Relaxed point defects in AuCd2GaSe4 (I-42m)

Each is one defect in a periodic cell, named by the atoms that it adds and removes. Nearby atoms may have rearranged, and its site needn't be the most stable one. Unless it was free, the lattice is the bulk crystal's, which may come from another functional.

One Se vacancy (Au8Cd16Ga8Se31), relaxed in r2SCAN+rVV10:
63
Lattice="-11.9923 0 0 0 -11.9923 0 17.9885 17.9885 11.6542" pbc="T T T"
Au -5.762 -5.763 0.259
Au 0.29 -5.804 0.355
Au -5.802 0.288 0.355
Au 0.122 0.121 0.946
Se -4.462 -7.69 1.331
Se -7.688 -4.463 1.331
Se 1.615 -7.672 1.446
Se -1.638 -4.44 1.386
Se -4.439 -1.64 1.386
Se -7.671 1.613 1.446
Se 1.666 -1.715 1.536
Se -1.714 1.664 1.536
Cd -3.067 -6.107 2.899
Cd -6.106 -3.068 2.899
Cd 2.971 -6.024 3.044
Cd -0.013 -3.204 3.042
Cd -3.202 -0.014 3.042
Cd -6.022 2.97 3.044
Cd 2.602 0.314 3.056
Cd 0.315 2.601 3.056
Se 4.597 -1.131 4.233
Se -1.13 4.596 4.233
Se -1.221 -1.222 4.372
Se -4.577 -4.578 4.47
Se 4.548 4.547 4.596
Se 1.55 -4.513 4.665
Se -4.512 1.548 4.665
Au 1.808 1.807 5.219
Au -2.871 -2.872 5.274
Au 4.013 -2.944 5.741
Au -2.942 4.012 5.741
Ga 5.964 0.103 5.85
Ga 0.105 5.963 5.85
Ga 5.983 5.982 5.856
Ga 0.065 0.064 6.017
Se 4.305 1.465 6.985
Se 1.466 4.304 6.985
Se 10.488 1.492 7.089
Se 10.563 7.369 7.092
Se 1.493 10.487 7.089
Se 7.37 10.561 7.092
Se 7.308 4.596 7.349
Se 4.598 7.307 7.349
Cd 5.729 2.866 8.718
Cd 11.899 3.008 8.718
Cd 2.867 5.727 8.718
Cd 11.927 9.007 8.659
Cd 3.01 11.898 8.718
Cd 9.008 11.925 8.659
Cd 9.044 6.051 8.805
Cd 6.052 9.043 8.805
Se 13.58 7.554 10.216
Se 7.555 13.579 10.216
Se 13.615 13.614 10.235
Se 10.474 10.473 10.314
Se 4.492 4.491 10.397
Se 10.492 4.491 10.378
Se 7.554 7.552 10.393
Se 4.492 10.491 10.378
Ga 15.02 9.005 11.536
Ga 9.007 15.019 11.536
Ga 9.032 9.031 11.575
Ga 15.024 15.023 11.609
